Relaxed structures from a DFT study of Si on N's site at the extrinsic stacking fault on (0001) in GaN (P63mc)

They can include metastable forms and reference structures, such as a clean host or a free molecule. Learned potentials proposed many of the starting structures, and made any amorphous part.

A guest at one site (Ga132N131Si, charge -1), relaxed in r2SCAN:
264
Lattice="9.551 -5.5143 0 0 11.0286 0 0 0 28.5262" pbc="T T T"
N 7.954 -2.754 1.924
N 3.184 -0.005 1.924
N 6.372 -0.003 1.917
N 9.546 0.003 1.924
N 1.588 2.759 1.924
N 4.78 2.759 1.924
N 7.965 2.76 1.924
N 3.184 5.519 1.917
N 6.373 5.517 1.924
N 9.547 5.511 1.917
N 1.592 8.265 1.924
N 4.776 8.265 1.924
Ga 6.368 -3.677 2.581
Ga 9.542 -3.681 2.562
Ga 4.784 -0.925 2.562
Ga 7.959 -0.919 2.581
Ga 3.184 1.838 2.563
Ga 6.377 1.833 2.562
Ga 1.592 4.605 2.562
Ga 4.776 4.605 2.562
Ga 7.96 4.595 2.581
Ga 0 7.352 2.581
Ga 3.184 7.351 2.581
Ga 1.584 10.104 2.562
N 6.368 -3.676 4.523
N 9.532 -3.686 4.497
N 4.793 -0.931 4.497
N 7.959 -0.919 4.525
N 3.184 1.838 4.502
N 6.387 1.829 4.497
N 1.591 4.616 4.497
N 4.777 4.616 4.497
N 7.96 4.596 4.525
N 0 7.352 4.523
N 3.184 7.351 4.525
N 1.575 10.097 4.497
Ga 3.184 -0.031 5.107
Ga 1.565 2.772 5.107
Ga 4.802 2.772 5.107
Ga 7.957 -2.757 5.177
Ga 0.004 0.002 5.178
Ga 6.364 0.002 5.178
Ga 9.549 0.001 5.177
Ga 7.962 2.758 5.177
Ga 3.184 5.51 5.178
Ga 6.37 5.516 5.177
Ga 1.592 8.269 5.177
Ga 4.776 8.269 5.177
N 3.184 -0.062 7.016
N 1.538 2.788 7.016
N 4.83 2.788 7.016
N 7.951 -2.75 7.12
N 0.015 0.009 7.129
N 6.353 0.009 7.129
N 9.541 0.004 7.12
N 7.968 2.764 7.12
N 3.184 5.497 7.129
N 6.378 5.518 7.12
N 1.594 8.26 7.12
N 4.774 8.26 7.12
Ga 3.184 1.838 7.531
Ga 6.368 -3.676 7.771
Ga 1.612 -0.922 7.776
Ga 4.756 -0.922 7.776
Ga 7.947 -0.912 7.773
Ga 0.008 1.857 7.776
Ga 6.36 1.857 7.776
Ga 1.579 4.579 7.776
Ga 4.789 4.579 7.776
Ga 7.972 4.602 7.773
Ga 3.184 7.338 7.773
Ga 0 7.352 7.771
N 6.368 -3.676 9.72
N 9.444 -3.656 9.728
N 4.811 -1.022 9.728
N 7.931 -0.903 9.726
Si 3.184 1.838 9.736
N 6.475 1.858 9.728
N 7.988 4.612 9.726
N 1.521 4.677 9.728
N 4.847 4.678 9.728
N 3.184 7.319 9.726
N 0 7.352 9.72
N 1.556 10.006 9.728
Ga 7.902 -2.727 10.372
Ga 0.035 0.02 10.355
Ga 6.333 0.02 10.355
Ga 9.497 0.034 10.372
Ga 8.017 2.787 10.372
Ga 3.184 5.474 10.355
Ga 6.422 5.549 10.372
Ga 1.59 8.207 10.372
Ga 4.778 8.207 10.372
Ga 3.184 -0.224 10.471
Ga 1.399 2.868 10.471
Ga 4.969 2.869 10.471
N 7.939 -2.74 12.339
N 0.014 0.008 12.323
N 6.354 0.008 12.323
N 9.526 0.009 12.339
N 7.98 2.774 12.339
N 3.184 5.498 12.323
N 6.393 5.523 12.339
N 1.597 8.245 12.339
N 4.771 8.245 12.339
N 3.184 -0.074 12.441
N 1.528 2.794 12.441
N 4.84 2.794 12.441
Ga 7.978 -4.58 12.966
Ga 6.345 -1.831 12.966
Ga 9.503 -1.811 13.025
Ga 1.6 0.923 12.973
Ga 4.768 0.923 12.973
Ga 7.941 0.934 12.966
Ga 3.184 3.667 12.973
Ga 6.416 3.704 13.025
Ga 1.588 6.409 12.966
Ga 4.78 6.409 12.966
Ga 3.184 9.134 13.025
Ga 0.023 9.198 12.966
N 7.968 -4.589 14.93
N 6.357 -1.835 14.93
N 1.591 0.918 14.945
N 4.777 0.918 14.945
N 7.951 0.926 14.93
N 3.184 3.677 14.945
N 1.59 6.422 14.93
N 4.778 6.422 14.93
N 0.01 9.194 14.93
N 9.527 -1.824 14.974
N 6.392 3.69 14.974
N 3.184 9.162 14.974
Ga 6.368 -3.677 15.556
Ga 1.598 -0.919 15.573
Ga 4.77 -0.919 15.573
Ga 7.939 -0.907 15.58
Ga 0.004 1.843 15.573
Ga 3.184 1.838 15.57
Ga 6.364 1.843 15.573
Ga 1.589 4.589 15.573
Ga 4.778 4.589 15.573
Ga 7.98 4.607 15.58
Ga 3.184 7.328 15.58
Ga 0 7.352 15.556
N 6.368 -3.676 17.518
N 1.593 -0.92 17.531
N 4.775 -0.92 17.531
N 7.951 -0.914 17.534
N 0 1.839 17.531
N 3.184 1.838 17.531
N 6.368 1.839 17.531
N 1.591 4.595 17.531
N 4.777 4.595 17.531
N 7.968 4.6 17.534
N 3.184 7.342 17.534
N 0 7.352 17.518
Ga 7.957 -2.756 18.158
Ga 0.006 0.003 18.168
Ga 3.184 0 18.163
Ga 6.362 0.003 18.168
Ga 9.549 0.001 18.158
Ga 1.592 2.757 18.163
Ga 4.776 2.757 18.163
Ga 7.961 2.758 18.158
Ga 3.184 5.508 18.168
Ga 6.37 5.515 18.158
Ga 1.592 8.269 18.158
Ga 4.776 8.269 18.158
N 4.776 -2.758 20.112
N 7.959 -2.757 20.112
N 0.002 0.001 20.118
N 3.184 0 20.115
N 6.366 0.001 20.118
N 1.592 2.757 20.115
N 4.776 2.757 20.115
N 7.96 2.757 20.112
N 0 5.515 20.112
N 3.184 5.512 20.118
N 6.368 5.515 20.112
N 1.592 8.27 20.112
Ga 6.368 -3.676 20.746
Ga 1.593 -0.92 20.748
Ga 4.775 -0.92 20.748
Ga 7.959 -0.919 20.746
Ga 0 1.839 20.748
Ga 3.184 1.838 20.748
Ga 6.368 1.839 20.748
Ga 1.591 4.595 20.748
Ga 4.777 4.595 20.748
Ga 7.96 4.595 20.746
Ga 0 7.352 20.746
Ga 3.184 7.352 20.746
N 6.368 -3.676 22.696
N 1.593 -0.92 22.697
N 4.775 -0.92 22.697
N 7.959 -0.919 22.696
N 0 1.838 22.697
N 3.184 1.838 22.698
N 6.368 1.838 22.697
N 1.592 4.595 22.697
N 4.776 4.595 22.697
N 7.96 4.595 22.696
N 0 7.352 22.696
N 3.184 7.352 22.696
Ga 4.776 -2.758 23.333
Ga 7.959 -2.757 23.333
Ga 0 0 23.333
Ga 3.184 0 23.334
Ga 6.367 0 23.333
Ga 1.592 2.757 23.334
Ga 4.776 2.757 23.334
Ga 7.96 2.757 23.333
Ga 0 5.514 23.333
Ga 3.184 5.514 23.333
Ga 6.368 5.514 23.333
Ga 1.592 8.271 23.333
N 4.776 -2.758 25.279
N 7.959 -2.758 25.279
N 0.001 0 25.28
N 3.184 0 25.281
N 6.367 0 25.28
N 1.592 2.757 25.281
N 4.776 2.757 25.281
N 7.96 2.757 25.279
N 0 5.514 25.279
N 3.184 5.514 25.28
N 6.368 5.514 25.279
N 1.592 8.271 25.279
Ga 6.368 -3.676 25.92
Ga 1.592 -0.92 25.921
Ga 4.776 -0.92 25.921
Ga 7.96 -0.92 25.919
Ga 0 1.838 25.921
Ga 3.184 1.838 25.922
Ga 6.368 1.838 25.921
Ga 1.592 4.595 25.921
Ga 4.776 4.595 25.921
Ga 7.959 4.595 25.919
Ga 0 7.352 25.92
Ga 3.184 7.353 25.919
N 6.368 -3.677 27.863
N 9.55 -3.676 27.865
N 4.776 -0.921 27.865
N 7.961 -0.92 27.861
N 3.184 1.838 27.867
N 6.369 1.838 27.865
N 1.591 4.596 27.865
N 4.777 4.596 27.865
N 7.959 4.594 27.861
N 0 7.352 27.863
N 3.184 7.353 27.861
N 1.592 10.107 27.865
Ga 7.957 -2.756 28.509
Ga 3.184 -0.002 28.508
Ga 6.37 -0.002 28.505
Ga 9.549 0.001 28.509
Ga 1.591 2.758 28.508
Ga 4.777 2.758 28.508
Ga 7.962 2.758 28.509
Ga 3.184 5.516 28.504
Ga 6.37 5.515 28.509
Ga 9.549 5.513 28.505
Ga 1.592 8.268 28.509
Ga 4.776 8.268 28.509

A guest at one site (Ga132N131Si, charge -1), relaxed in r2SCAN:
264
Lattice="9.551 -5.5143 0 0 11.0286 0 0 0 28.5262" pbc="T T T"
Ga 4.788 -2.764 0.001
Ga 7.978 -2.755 -0.001
Ga 3.177 -0.017 -0.001
Ga 1.574 2.759 -0.001
Ga 4.764 2.75 0.001
Ga 7.949 2.772 -0.001
Ga 0.001 5.528 0.001
Ga 6.375 5.497 -0.001
Ga 1.604 8.286 -0.001
Si 0.001 0 1.935
N 6.368 0 1.941
N 3.184 5.514 1.941
N 4.802 -2.772 1.956
N 7.92 -2.656 1.951
N 3.292 -0.016 1.951
N 4.75 2.742 1.956
N 7.892 2.672 1.951
N 1.632 2.858 1.951
N 0.001 5.544 1.956
N 6.261 5.498 1.951
N 1.66 8.186 1.951
Ga 6.4 -3.695 2.591
Ga 4.833 -0.944 2.598
Ga 7.953 -0.858 2.598
Ga 3.152 1.819 2.591
Ga 6.318 1.801 2.598
Ga 4.72 4.571 2.598
Ga 1.6 4.656 2.598
Ga 3.234 7.315 2.598
Ga 0.001 7.39 2.59
Ga 1.783 -1.029 2.682
Ga 0.001 2.058 2.683
Ga 7.769 4.485 2.682
N 6.376 -3.681 4.56
N 1.652 -0.954 4.647
N 4.792 -0.926 4.562
N 7.958 -0.902 4.562
N 3.177 1.834 4.56
N 6.354 1.828 4.562
N 0.001 1.907 4.647
N 1.595 4.612 4.562
N 4.76 4.588 4.562
N 7.9 4.56 4.647
N 3.198 7.342 4.562
N 0.001 7.361 4.56
Ga 0.001 0 5.122
Ga 4.783 -2.761 5.194
Ga 7.944 -2.736 5.222
Ga 3.211 0.003 5.222
Ga 6.368 0 5.205
Ga 7.949 2.732 5.222
Ga 1.608 2.778 5.222
Ga 4.77 2.753 5.194
Ga 0.001 5.522 5.194
Ga 3.184 5.514 5.205
Ga 6.342 5.517 5.222
Ga 1.603 8.247 5.222
N 0.001 0 7.123
N 4.775 -2.757 7.155
N 7.947 -2.749 7.175
N 3.198 0.007 7.175
N 6.368 0 7.161
N 7.959 2.742 7.175
N 1.605 2.765 7.175
N 4.778 2.758 7.155
N 0.001 5.512 7.155
N 3.184 5.514 7.161
N 6.355 5.521 7.175
N 1.593 8.256 7.175
Ga 6.362 -3.673 7.8
Ga 1.588 -0.917 7.765
Ga 4.78 -0.922 7.795
Ga 7.96 -0.915 7.795
Ga 0.001 1.833 7.765
Ga 3.191 1.841 7.8
Ga 6.364 1.836 7.795
Ga 1.592 4.6 7.795
Ga 4.772 4.592 7.795
Ga 7.964 4.597 7.765
Ga 0.001 7.345 7.799
Ga 3.189 7.35 7.795
N 1.592 -0.919 9.731
N 4.779 -0.922 9.749
N 7.961 -0.916 9.749
N 0.001 1.837 9.731
N 6.365 1.837 9.749
N 1.592 4.598 9.749
N 4.774 4.592 9.749
N 7.96 4.595 9.731
N 3.188 7.351 9.749
N 6.367 -3.676 9.752
N 3.186 1.839 9.752
N 0.001 7.35 9.752
Ga 4.777 -2.758 10.38
Ga 7.963 -2.758 10.368
Ga 0.001 0 10.361
Ga 3.182 -0.003 10.368
Ga 6.368 0 10.378
Ga 1.589 2.756 10.368
Ga 4.775 2.756 10.38
Ga 7.959 2.76 10.368
Ga 0.001 5.515 10.38
Ga 3.184 5.514 10.378
Ga 6.37 5.512 10.368
Ga 1.593 8.274 10.368
N 4.777 -2.758 12.333
N 7.961 -2.758 12.325
N 0.001 0 12.32
N 3.184 -0.001 12.325
N 6.368 0 12.331
N 1.591 2.757 12.325
N 4.776 2.757 12.333
N 7.959 2.758 12.325
N 0.001 5.514 12.333
N 3.184 5.514 12.331
N 6.369 5.513 12.325
N 1.593 8.272 12.325
Ga 7.961 -4.596 12.958
Ga 3.184 -1.838 12.963
Ga 6.37 -1.839 12.963
Ga 1.591 0.918 12.958
Ga 4.775 0.918 12.963
Ga 7.96 0.921 12.963
Ga 0.001 3.675 12.963
Ga 3.182 3.675 12.963
Ga 6.368 3.676 12.963
Ga 1.593 6.435 12.963
Ga 4.778 6.432 12.963
Ga 0.001 9.191 12.958
N 7.96 -4.596 14.912
N 3.184 -1.838 14.914
N 6.369 -1.839 14.914
N 1.592 0.918 14.912
N 4.775 0.918 14.914
N 7.96 0.92 14.914
N 0.001 3.676 14.915
N 3.183 3.675 14.914
N 6.368 3.676 14.914
N 1.592 6.434 14.914
N 4.777 6.433 14.914
N 0.001 9.191 14.912
Ga 6.369 -3.677 15.551
Ga 1.592 -0.919 15.551
Ga 4.776 -0.92 15.551
Ga 7.96 -0.919 15.551
Ga 0.001 1.837 15.551
Ga 3.183 1.837 15.551
Ga 6.367 1.838 15.551
Ga 1.592 4.595 15.551
Ga 4.776 4.595 15.551
Ga 7.96 4.595 15.551
Ga 0.001 7.353 15.551
Ga 3.185 7.352 15.551
N 6.368 -3.677 17.5
N 1.592 -0.919 17.5
N 4.776 -0.919 17.499
N 7.96 -0.919 17.499
N 0.001 1.838 17.5
N 3.184 1.837 17.5
N 6.368 1.838 17.499
N 1.593 4.595 17.499
N 4.776 4.595 17.499
N 7.96 4.595 17.5
N 0.001 7.353 17.5
N 3.184 7.352 17.499
Ga 4.776 -2.757 18.141
Ga 7.96 -2.757 18.143
Ga 0.001 0 18.144
Ga 3.185 -0.001 18.143
Ga 6.368 0 18.142
Ga 1.592 2.757 18.143
Ga 4.776 2.757 18.141
Ga 7.959 2.757 18.143
Ga 0.001 5.514 18.141
Ga 3.184 5.514 18.142
Ga 6.367 5.513 18.143
Ga 1.593 8.271 18.143
N 4.775 -2.757 20.084
N 7.959 -2.756 20.087
N 0.001 0 20.089
N 3.186 -0.001 20.087
N 6.368 0 20.086
N 1.593 2.759 20.087
N 4.777 2.757 20.084
N 7.958 2.756 20.087
N 0.001 5.513 20.084
N 3.184 5.514 20.086
N 6.366 5.513 20.087
N 1.594 8.27 20.087
Ga 6.366 -3.675 20.727
Ga 1.594 -0.92 20.731
Ga 4.779 -0.921 20.731
Ga 7.96 -0.916 20.731
Ga 0.001 1.84 20.731
Ga 3.186 1.839 20.727
Ga 6.365 1.836 20.731
Ga 1.592 4.598 20.731
Ga 4.773 4.593 20.731
Ga 7.958 4.594 20.731
Ga 0.001 7.35 20.727
Ga 3.187 7.351 20.731
N 6.363 -3.674 22.665
N 1.597 -0.922 22.673
N 4.782 -0.923 22.673
N 7.96 -0.913 22.673
N 0.001 1.843 22.673
N 3.189 1.84 22.665
N 6.362 1.835 22.673
N 1.592 4.601 22.673
N 4.77 4.592 22.673
N 7.955 4.592 22.673
N 0.001 7.347 22.665
N 3.19 7.349 22.673
Ga 4.776 -2.758 23.33
Ga 7.951 -2.752 23.31
Ga 0.001 0 23.311
Ga 3.194 0.005 23.31
Ga 6.368 0 23.331
Ga 7.959 2.746 23.31
Ga 1.601 2.763 23.31
Ga 4.776 2.757 23.33
Ga 0.001 5.514 23.33
Ga 3.184 5.514 23.331
Ga 6.358 5.519 23.31
Ga 1.593 8.26 23.31
N 7.941 -2.745 25.245
N 3.204 0.01 25.245
N 7.958 2.735 25.245
N 1.611 2.769 25.245
N 6.348 5.524 25.245
N 1.594 8.249 25.245
N 4.776 -2.758 25.273
N 0.001 0 25.251
N 6.368 0 25.273
N 4.776 2.757 25.273
N 0.001 5.515 25.273
N 3.184 5.514 25.273
Ga 6.371 -3.678 25.927
Ga 1.621 -0.936 25.853
Ga 4.778 -0.92 25.927
Ga 7.96 -0.917 25.927
Ga 3.181 1.836 25.927
Ga 6.366 1.836 25.927
Ga 0.001 1.871 25.853
Ga 1.593 4.598 25.927
Ga 4.774 4.594 25.927
Ga 7.931 4.579 25.853
Ga 0.001 7.356 25.927
Ga 3.186 7.351 25.927
N 1.649 -0.952 27.761
N 0.001 1.903 27.761
N 7.903 4.562 27.761
N 6.381 -3.684 27.878
N 4.784 -0.927 27.87
N 7.962 -0.908 27.87
N 3.171 1.83 27.878
N 6.357 1.835 27.87
N 1.59 4.606 27.87
N 4.768 4.588 27.87
N 3.195 7.349 27.87
N 0.001 7.368 27.878
Ga 0.001 0 28.261
Ga 6.368 0 28.52
Ga 3.184 5.514 28.52

A guest at one site (Ga132N131Si, charge -1), relaxed in r2SCAN:
264
Lattice="9.551 -5.5143 0 0 11.0286 0 0 0 28.5262" pbc="T T T"
Ga 7.902 -2.733 0.006
Ga 0.032 0.019 -0.002
Ga 6.335 0.019 -0.002
Ga 9.501 0.037 0.006
Ga 8.016 2.782 0.006
Ga 3.184 5.477 -0.002
Ga 6.417 5.551 0.006
Ga 1.584 8.21 0.006
Ga 4.782 8.21 0.006
Ga 3.183 -0.22 0.09
Ga 1.401 2.867 0.09
Ga 4.966 2.867 0.09
N 7.943 -2.75 1.97
N 0.007 0.004 1.967
N 6.36 0.004 1.967
N 9.537 0.01 1.97
N 7.975 2.764 1.97
N 3.184 5.506 1.967
N 6.381 5.525 1.97
N 1.59 8.254 1.97
N 4.777 8.254 1.97
N 3.184 -0.069 2.055
N 1.532 2.792 2.055
N 4.835 2.792 2.055
Ga 3.184 1.838 2.53
Ga 6.367 -3.676 2.612
Ga 9.525 -3.679 2.63
Ga 4.791 -0.94 2.63
Ga 7.952 -0.915 2.601
Ga 6.394 1.835 2.63
Ga 1.581 4.62 2.63
Ga 4.786 4.62 2.63
Ga 7.966 4.599 2.601
Ga 3.184 7.345 2.601
Ga 0 7.353 2.612
Ga 1.576 10.088 2.63
N 3.184 1.838 4.53
N 6.367 -3.676 4.569
N 9.538 -3.683 4.583
N 4.788 -0.927 4.583
N 7.961 -0.92 4.563
N 6.381 1.831 4.583
N 1.591 4.611 4.583
N 4.776 4.611 4.583
N 7.958 4.595 4.563
N 0 7.353 4.569
N 3.184 7.354 4.563
N 1.579 10.102 4.583
Ga 7.955 -2.754 5.203
Ga 3.184 0.005 5.173
Ga 6.374 -0.003 5.207
Ga 9.547 0.002 5.202
Ga 1.596 2.755 5.173
Ga 4.771 2.755 5.173
Ga 7.963 2.76 5.202
Ga 3.184 5.522 5.207
Ga 6.372 5.516 5.202
Ga 9.545 5.511 5.207
Ga 1.592 8.267 5.203
Ga 4.775 8.267 5.202
N 3.184 0.001 7.138
N 1.592 2.757 7.138
N 4.775 2.757 7.138
N 7.957 -2.755 7.156
N 6.369 -0.001 7.159
N 9.548 0.001 7.156
N 7.961 2.76 7.156
N 3.184 5.516 7.159
N 6.37 5.515 7.156
N 9.549 5.513 7.159
N 1.593 8.268 7.156
N 4.775 8.268 7.156
Ga 6.367 -3.676 7.787
Ga 1.595 -0.918 7.778
Ga 4.772 -0.918 7.778
Ga 7.959 -0.919 7.789
Ga 0.002 1.84 7.778
Ga 3.184 1.838 7.771
Ga 6.365 1.84 7.778
Ga 1.591 4.592 7.778
Ga 4.776 4.592 7.778
Ga 7.96 4.596 7.789
Ga 0 7.353 7.787
Ga 3.184 7.352 7.789
N 6.367 -3.676 9.738
N 1.593 -0.919 9.732
N 4.774 -0.919 9.732
N 7.959 -0.919 9.74
N 0.001 1.839 9.732
N 3.184 1.838 9.728
N 6.367 1.839 9.732
N 1.591 4.594 9.732
N 4.776 4.594 9.732
N 7.959 4.595 9.739
N 0 7.353 9.738
N 3.184 7.353 9.74
Ga 4.775 -2.756 10.367
Ga 7.96 -2.758 10.367
Ga 0.001 0.001 10.365
Ga 3.184 0.001 10.364
Ga 6.366 0.001 10.365
Ga 1.593 2.757 10.364
Ga 4.774 2.757 10.364
Ga 7.958 2.757 10.367
Ga 0.001 5.514 10.367
Ga 3.184 5.513 10.365
Ga 6.366 5.514 10.367
Ga 1.592 8.273 10.367
N 4.776 -2.756 12.319
N 7.96 -2.757 12.319
N 0.001 0 12.318
N 3.184 0.001 12.317
N 6.367 0 12.318
N 1.593 2.757 12.317
N 4.775 2.757 12.317
N 7.959 2.757 12.319
N 0.001 5.514 12.319
N 3.184 5.514 12.318
N 6.367 5.514 12.319
N 1.592 8.272 12.319
Ga 7.959 -4.596 12.956
Ga 3.184 -1.837 12.956
Ga 6.368 -1.838 12.956
Ga 1.592 0.919 12.956
Ga 4.775 0.919 12.956
Ga 7.959 0.919 12.956
Ga 0.001 3.676 12.956
Ga 3.184 3.676 12.956
Ga 6.366 3.676 12.956
Ga 1.592 6.434 12.956
Ga 4.775 6.434 12.956
Ga 0 9.191 12.956
N 7.959 -4.595 14.905
N 3.184 -1.837 14.904
N 6.367 -1.838 14.905
N 1.592 0.919 14.906
N 4.775 0.919 14.906
N 7.959 0.919 14.905
N 0.001 3.676 14.904
N 3.184 3.676 14.906
N 6.367 3.676 14.904
N 1.592 6.433 14.905
N 4.775 6.433 14.905
N 0 9.191 14.905
Ga 6.367 -3.676 15.545
Ga 1.592 -0.92 15.546
Ga 4.776 -0.92 15.546
Ga 7.96 -0.919 15.544
Ga -0.001 1.838 15.546
Ga 3.184 1.838 15.547
Ga 6.368 1.838 15.546
Ga 1.591 4.596 15.546
Ga 4.776 4.596 15.546
Ga 7.958 4.595 15.544
Ga 0 7.352 15.545
Ga 3.184 7.353 15.544
N 6.367 -3.676 17.491
N 9.549 -3.676 17.492
N 4.776 -0.921 17.492
N 7.96 -0.92 17.489
N 3.184 1.838 17.494
N 6.369 1.839 17.492
N 1.59 4.596 17.492
N 4.777 4.596 17.492
N 7.958 4.595 17.489
N 0 7.352 17.491
N 3.184 7.353 17.489
N 1.591 10.108 17.492
Ga 7.956 -2.756 18.139
Ga 3.184 -0.002 18.138
Ga 6.369 -0.001 18.134
Ga 9.548 0.001 18.139
Ga 1.59 2.758 18.138
Ga 4.777 2.758 18.138
Ga 7.962 2.759 18.139
Ga 3.184 5.517 18.134
Ga 6.37 5.516 18.139
Ga 9.549 5.513 18.134
Ga 1.592 8.268 18.139
Ga 4.775 8.268 18.139
N 7.953 -2.754 20.08
N 3.184 -0.005 20.081
N 6.372 -0.003 20.073
N 9.545 0.003 20.08
N 1.587 2.76 20.081
N 4.78 2.76 20.081
N 7.965 2.76 20.08
N 3.184 5.519 20.073
N 6.373 5.517 20.08
N 9.546 5.512 20.073
N 1.592 8.265 20.081
N 4.775 8.265 20.081
Ga 6.367 -3.676 20.738
Ga 9.541 -3.681 20.718
Ga 4.784 -0.925 20.718
Ga 7.959 -0.919 20.737
Ga 3.184 1.838 20.718
Ga 6.377 1.833 20.718
Ga 1.591 4.606 20.718
Ga 4.776 4.606 20.718
Ga 7.959 4.595 20.737
Ga 0 7.352 20.738
Ga 3.184 7.352 20.737
Ga 1.583 10.103 20.718
N 6.367 -3.676 22.681
N 9.531 -3.686 22.652
N 4.794 -0.932 22.652
N 7.959 -0.919 22.681
N 3.184 1.838 22.658
N 6.387 1.828 22.652
N 1.59 4.618 22.652
N 4.777 4.618 22.652
N 7.959 4.595 22.681
N 0 7.352 22.681
N 3.184 7.352 22.681
N 1.573 10.097 22.652
Ga 7.957 -2.756 23.335
Ga 0.003 0.002 23.334
Ga 3.184 -0.033 23.261
Ga 6.364 0.002 23.334
Ga 9.549 0.001 23.335
Ga 1.563 2.774 23.261
Ga 4.804 2.774 23.26
Ga 7.961 2.758 23.335
Ga 3.184 5.511 23.334
Ga 6.369 5.516 23.335
Ga 1.591 8.269 23.335
Ga 4.776 8.269 23.335
N 3.184 -0.065 25.169
N 1.535 2.79 25.169
N 4.832 2.79 25.169
N 7.951 -2.75 25.278
N 0.013 0.008 25.285
N 6.354 0.008 25.285
N 9.54 0.003 25.278
N 7.967 2.765 25.278
N 3.184 5.499 25.285
N 6.378 5.517 25.278
N 1.594 8.261 25.278
N 4.773 8.261 25.278
Ga 3.184 1.838 25.669
Ga 6.367 -3.676 25.927
Ga 1.61 -0.921 25.932
Ga 4.757 -0.921 25.932
Ga 7.947 -0.912 25.934
Ga 0.007 1.855 25.932
Ga 6.36 1.855 25.933
Ga 1.581 4.58 25.933
Ga 4.787 4.58 25.932
Ga 7.971 4.602 25.934
Ga 3.184 7.338 25.934
Ga 0 7.352 25.927
N 6.367 -3.676 27.874
N 9.443 -3.66 27.885
N 4.815 -1.02 27.885
N 7.933 -0.904 27.889
Si 3.184 1.838 27.869
N 6.475 1.854 27.885
N 7.985 4.61 27.889
N 1.524 4.68 27.885
N 4.843 4.681 27.885
N 3.184 7.323 27.889
N 0 7.352 27.874
N 1.552 10.008 27.885
